Relaxed crystal structures

La2YIr (Pnma), relaxed in PBEsol:
{"group": "Pnma", "cell": {"a": 7.272, "b": 9.974, "c": 6.292}, "sites": [["La", "8d", 0.1726, 0.0655, 0.1719], ["Y", "4c", 0.0369, 0.25, 0.652], ["Ir", "4c", 0.3765, 0.25, 0.4365]]}

YCoAl2 (Cmcm), relaxed in PBEsol:
{"group": "Cmcm", "cell": {"a": 3.994, "b": 9.892, "c": 6.964}, "sites": [["Y", "4c", 0, 0.0598, 0.25], ["Co", "4c", 0, 0.7839, 0.25], ["Al", "8f", 0, 0.3397, 0.0558]]}
